Relaxed structures from a DFT study of the Al vacancy on Al/Ta-terminated D022 Al3Ta(112)

They can include metastable forms and reference structures, such as a clean host or a free molecule. Learned potentials proposed many of the starting structures, and made any amorphous part.

A slab (Al59Ta20), relaxed in r2SCAN with the first 32 atoms held:
79
Lattice="10.0868 5.4239 0 0 10.8478 0 0 0 24" pbc="T T F"
Al 1.732 1.356 6.5
Al 4.254 2.712 6.5
Al 1.732 4.068 6.5
Al 6.775 4.068 6.5
Ta 4.254 5.424 6.5
Ta 9.297 5.424 6.5
Al 1.732 6.78 6.5
Al 6.775 6.78 6.5
Al 4.254 8.136 6.5
Al 9.297 8.136 6.5
Al 1.732 9.492 6.5
Al 6.775 9.492 6.5
Ta 4.254 10.848 6.5
Ta 9.297 10.848 6.5
Al 6.775 12.204 6.5
Al 9.297 13.56 6.5
Ta 0.669 2.712 8.787
Al 3.19 4.068 8.787
Al 0.669 5.424 8.787
Al 5.712 5.424 8.787
Al 3.19 6.78 8.787
Al 8.234 6.78 8.787
Ta 0.669 8.136 8.787
Ta 5.712 8.136 8.787
Al 3.19 9.492 8.787
Al 8.234 9.492 8.787
Al 0.669 10.848 8.787
Al 5.712 10.848 8.787
Al 3.19 12.204 8.787
Al 8.234 12.204 8.787
Ta 5.712 13.56 8.787
Al 8.234 14.916 8.787
Al 2.096 2.709 11.077
Al 4.618 4.061 11.075
Ta 2.103 5.419 11.068
Ta 7.164 5.425 11.103
Al 4.63 6.777 11.094
Al 9.656 6.776 11.084
Al 2.097 8.13 11.086
Al 7.134 8.133 11.084
Al 4.625 9.491 11.095
Al 9.67 9.499 11.073
Ta 2.089 10.844 11.104
Ta 7.14 10.856 11.075
Al 4.624 12.198 11.095
Al 9.666 12.21 11.081
Al 7.142 13.569 11.101
Al 9.66 14.929 11.102
Al 1.06 1.347 13.347
Al 6.029 4.075 13.339
Ta 8.59 8.158 13.343
Ta 3.531 2.692 13.375
Al 1.024 4.064 13.366
Al 3.509 5.403 13.363
Al 1.025 6.728 13.366
Al 6.079 6.775 13.407
Ta 3.541 8.124 13.378
Al 1.037 9.439 13.389
Al 6.057 9.487 13.411
Al 3.501 10.833 13.394
Al 8.515 10.878 13.359
Al 6.04 12.213 13.4
Ta 8.588 13.588 13.433
Al 8.664 5.448 13.577
Ta 4.973 5.396 15.543
Ta 10.017 10.731 15.519
Ta 0.043 2.578 15.57
Al 7.386 4.068 15.589
Ta 4.977 10.826 15.562
Al 2.54 6.68 15.697
Al 0.219 8.094 15.664
Al 2.599 9.475 15.748
Al 7.519 12.111 15.701
Al 2.493 4.043 15.845
Al 7.502 6.764 15.775
Al 7.565 9.468 15.775
Al 2.579 12.155 15.793
Al 5.019 8.113 15.886
Al 4.997 13.532 15.896

A slab (Al59Ta20), relaxed in r2SCAN with the first 32 atoms held:
79
Lattice="10.0868 5.4239 0 0 10.8478 0 0 0 24" pbc="T T F"
Al 1.732 1.356 6.5
Al 4.254 2.712 6.5
Al 1.732 4.068 6.5
Al 6.775 4.068 6.5
Ta 4.254 5.424 6.5
Ta 9.297 5.424 6.5
Al 1.732 6.78 6.5
Al 6.775 6.78 6.5
Al 4.254 8.136 6.5
Al 9.297 8.136 6.5
Al 1.732 9.492 6.5
Al 6.775 9.492 6.5
Ta 4.254 10.848 6.5
Ta 9.297 10.848 6.5
Al 6.775 12.204 6.5
Al 9.297 13.56 6.5
Ta 0.669 2.712 8.787
Al 3.19 4.068 8.787
Al 0.669 5.424 8.787
Al 5.712 5.424 8.787
Al 3.19 6.78 8.787
Al 8.234 6.78 8.787
Ta 0.669 8.136 8.787
Ta 5.712 8.136 8.787
Al 3.19 9.492 8.787
Al 8.234 9.492 8.787
Al 0.669 10.848 8.787
Al 5.712 10.848 8.787
Al 3.19 12.204 8.787
Al 8.234 12.204 8.787
Ta 5.712 13.56 8.787
Al 8.234 14.916 8.787
Al 2.087 2.708 11.106
Al 4.626 4.067 11.088
Ta 2.099 5.418 11.073
Ta 7.145 5.428 11.07
Al 4.619 6.782 11.082
Al 9.679 6.777 11.113
Al 2.089 8.135 11.094
Al 7.133 8.139 11.094
Al 4.616 9.503 11.09
Al 9.667 9.494 11.088
Ta 2.101 10.847 11.076
Ta 7.144 10.852 11.07
Al 4.616 12.204 11.089
Al 9.667 12.201 11.089
Al 7.141 13.564 11.09
Al 9.666 14.922 11.086
Ta 3.565 2.71 13.38
Al 1.017 4.043 13.405
Al 6.058 4.081 13.382
Al 3.51 5.428 13.36
Al 8.547 5.432 13.366
Al 1.013 6.778 13.396
Al 6.039 6.793 13.384
Ta 3.525 8.148 13.377
Ta 8.567 8.14 13.384
Al 1.003 9.497 13.396
Al 6.045 9.495 13.393
Al 8.554 10.85 13.363
Al 3.453 10.867 13.41
Al 6.074 12.192 13.37
Ta 8.584 13.564 13.391
Al 1.041 1.366 13.493
Ta 4.974 10.869 15.538
Ta 4.966 5.45 15.561
Ta 9.994 5.409 15.575
Ta 10.019 10.828 15.566
Al 2.494 4.086 15.659
Al 7.553 4.126 15.696
Al 2.499 6.736 15.684
Al 7.5 6.734 15.664
Al 2.482 9.612 15.682
Al 7.525 9.557 15.686
Al 7.565 12.149 15.694
Al 5.112 2.748 15.775
Al 9.992 8.13 15.897
Al 4.976 8.161 15.87
Al 10.075 13.545 15.874

A slab (Al59Ta20), relaxed in r2SCAN with the first 32 atoms held:
79
Lattice="10.0868 5.4239 0 0 10.8478 0 0 0 24" pbc="T T F"
Al 1.732 1.356 6.5
Al 4.254 2.712 6.5
Al 1.732 4.068 6.5
Al 6.775 4.068 6.5
Ta 4.254 5.424 6.5
Ta 9.297 5.424 6.5
Al 1.732 6.78 6.5
Al 6.775 6.78 6.5
Al 4.254 8.136 6.5
Al 9.297 8.136 6.5
Al 1.732 9.492 6.5
Al 6.775 9.492 6.5
Ta 4.254 10.848 6.5
Ta 9.297 10.848 6.5
Al 6.775 12.204 6.5
Al 9.297 13.56 6.5
Ta 0.669 2.712 8.787
Al 3.19 4.068 8.787
Al 0.669 5.424 8.787
Al 5.712 5.424 8.787
Al 3.19 6.78 8.787
Al 8.234 6.78 8.787
Ta 0.669 8.136 8.787
Ta 5.712 8.136 8.787
Al 3.19 9.492 8.787
Al 8.234 9.492 8.787
Al 0.669 10.848 8.787
Al 5.712 10.848 8.787
Al 3.19 12.204 8.787
Al 8.234 12.204 8.787
Ta 5.712 13.56 8.787
Al 8.234 14.916 8.787
Al 2.086 2.712 11.097
Al 4.628 4.07 11.088
Ta 2.099 5.421 11.076
Ta 7.149 5.424 11.075
Al 4.618 6.775 11.081
Al 9.667 6.782 11.094
Al 2.087 8.136 11.097
Al 7.125 8.136 11.091
Al 4.618 9.497 11.081
Al 9.667 9.49 11.094
Ta 7.149 10.847 11.076
Ta 2.099 10.851 11.076
Al 4.627 12.202 11.088
Al 9.668 12.2 11.092
Al 7.142 13.56 11.098
Al 9.668 14.92 11.092
Al 1.012 1.376 13.426
Ta 3.553 2.712 13.369
Al 1.012 4.049 13.427
Al 6.066 4.068 13.396
Al 3.496 5.418 13.375
Al 8.573 5.434 13.374
Al 1.016 6.779 13.408
Al 6.046 6.784 13.369
Ta 3.538 8.136 13.378
Ta 8.567 8.136 13.377
Al 1.016 9.493 13.408
Al 6.046 9.488 13.369
Al 8.573 10.838 13.374
Al 3.495 10.853 13.375
Al 6.066 12.204 13.396
Ta 8.593 13.56 13.402
Ta 4.978 5.429 15.557
Ta 10.034 5.44 15.579
Al 7.487 6.741 15.617
Al 7.487 9.532 15.617
Ta 4.978 10.843 15.557
Ta 10.034 10.833 15.579
Al 2.519 4.089 15.698
Al 7.556 4.118 15.695
Al 2.509 6.723 15.688
Al 2.509 9.548 15.688
Al 2.518 12.183 15.698
Al 7.556 12.155 15.695
Al 5.022 2.712 15.882
Al 4.979 8.136 15.896
Al 10.065 13.56 15.899

A slab (Al59Ta20), relaxed in r2SCAN with the first 32 atoms held:
79
Lattice="10.0868 5.4239 0 0 10.8478 0 0 0 24" pbc="T T F"
Al 1.732 1.356 6.5
Al 4.254 2.712 6.5
Al 1.732 4.068 6.5
Al 6.775 4.068 6.5
Ta 4.254 5.424 6.5
Ta 9.297 5.424 6.5
Al 1.732 6.78 6.5
Al 6.775 6.78 6.5
Al 4.254 8.136 6.5
Al 9.297 8.136 6.5
Al 1.732 9.492 6.5
Al 6.775 9.492 6.5
Ta 4.254 10.848 6.5
Ta 9.297 10.848 6.5
Al 6.775 12.204 6.5
Al 9.297 13.56 6.5
Ta 0.669 2.712 8.787
Al 3.19 4.068 8.787
Al 0.669 5.424 8.787
Al 5.712 5.424 8.787
Al 3.19 6.78 8.787
Al 8.234 6.78 8.787
Ta 0.669 8.136 8.787
Ta 5.712 8.136 8.787
Al 3.19 9.492 8.787
Al 8.234 9.492 8.787
Al 0.669 10.848 8.787
Al 5.712 10.848 8.787
Al 3.19 12.204 8.787
Al 8.234 12.204 8.787
Ta 5.712 13.56 8.787
Al 8.234 14.916 8.787
Al 2.073 2.71 11.091
Al 4.619 4.064 11.061
Ta 2.099 5.427 11.055
Ta 7.16 5.424 11.086
Al 4.625 6.779 11.084
Al 9.653 6.774 11.107
Al 2.088 8.136 11.087
Al 7.135 8.129 11.103
Al 4.624 9.493 11.093
Al 9.667 9.51 11.083
Ta 2.089 10.847 11.107
Ta 7.147 10.846 11.074
Al 4.627 12.196 11.088
Al 9.665 12.204 11.079
Al 7.147 13.561 11.096
Al 9.663 14.926 11.099
Ta 3.545 2.699 13.344
Al 6.038 4.076 13.323
Al 3.515 5.407 13.334
Al 1.039 1.387 13.438
Al 1.034 4.064 13.364
Al 1.022 6.739 13.354
Al 6.061 6.768 13.399
Ta 3.54 8.128 13.366
Ta 8.578 8.157 13.43
Al 1.036 9.454 13.391
Al 6.059 9.486 13.401
Al 3.48 10.844 13.409
Al 8.472 10.85 13.401
Al 6.044 12.215 13.396
Ta 8.593 13.571 13.427
Al 8.641 5.422 13.51
Ta 4.968 5.367 15.532
Ta 9.991 10.792 15.528
Al 7.373 4.031 15.568
Ta 5.013 10.794 15.552
Al 2.51 4.049 15.684
Al 2.538 6.697 15.678
Al 7.478 6.684 15.739
Al 0.198 8.119 15.682
Al 2.578 9.48 15.728
Al 2.562 12.163 15.737
Al 0.078 2.667 15.837
Ta 7.616 9.376 15.762
Al 7.534 12.1 15.754
Al 5.014 8.099 15.874
Al 4.974 13.518 15.865
